Relaxed surfaces of ScTa2C3 (Immm)

Miller indices refer to the conventional cell with roughly a = 3.2 Å, b = 9.5 Å, c = 4.5 Å. A slab's termination, or an adsorbate's site, needn't be the most stable one. Unless it was free, the lattice is the bulk crystal's, which may come from another functional.

A (001) slab (15 C, 5 Sc and 10 Ta atoms), relaxed in r2SCAN:
30
Lattice="3.1799 0 0 0 9.579 0 0 0 23.8689" pbc="T T F"
Sc 0 0 7.394
C 1.59 4.79 7.422
C 1.59 1.7 7.459
C 1.59 7.879 7.459
Ta 0 3.209 7.628
Ta 0 6.37 7.628
C 0 0 9.643
Ta 1.59 1.531 9.721
C 0 3.149 9.677
Sc 1.59 4.79 9.745
C 0 6.43 9.677
Ta 1.59 8.048 9.721
Sc 0 0 11.934
C 1.59 1.644 11.934
Ta 0 3.196 11.934
C 1.59 4.79 11.934
Ta 0 6.383 11.934
C 1.59 7.936 11.934
Ta 1.59 1.531 14.148
Sc 1.59 4.79 14.123
Ta 1.59 8.048 14.148
C 0 0 14.226
C 0 3.149 14.192
C 0 6.43 14.192
Ta 0 3.209 16.241
Ta 0 6.37 16.241
C 1.59 1.7 16.41
C 1.59 4.79 16.447
C 1.59 7.879 16.41
Sc 0 0 16.475

A (130) slab (15 C, 5 Sc and 10 Ta atoms), relaxed in r2SCAN:
30
Lattice="4.4844 0 0 -2.2422 6.7595 0 0 0 23.9915" pbc="T T F"
C 0 2.174 7.427
C 2.242 0.031 7.511
Sc 0 4.491 7.466
C 2.242 4.5 7.513
Ta 0 0.007 7.634
Ta 2.242 2.226 7.651
C 2.242 2.259 9.706
C 2.242 6.714 9.68
Sc 0 2.274 9.791
C 0 4.539 9.765
Ta 2.242 4.481 9.759
Ta 0 6.729 9.801
Sc 0 0 11.996
C 2.242 0 11.996
Ta 2.242 2.243 11.993
C 0 2.29 12.031
Ta 0 4.516 11.999
C 2.242 4.47 11.96
Ta 2.242 0.03 14.191
C 2.242 2.22 14.227
Ta 0 2.278 14.232
Sc 2.242 4.486 14.201
C 0 0.046 14.311
C 0 4.5 14.286
Ta 0 4.534 16.34
Ta 2.242 6.753 16.357
C 0 2.259 16.479
Sc 2.242 2.268 16.525
C 0 6.728 16.481
C 2.242 4.585 16.564
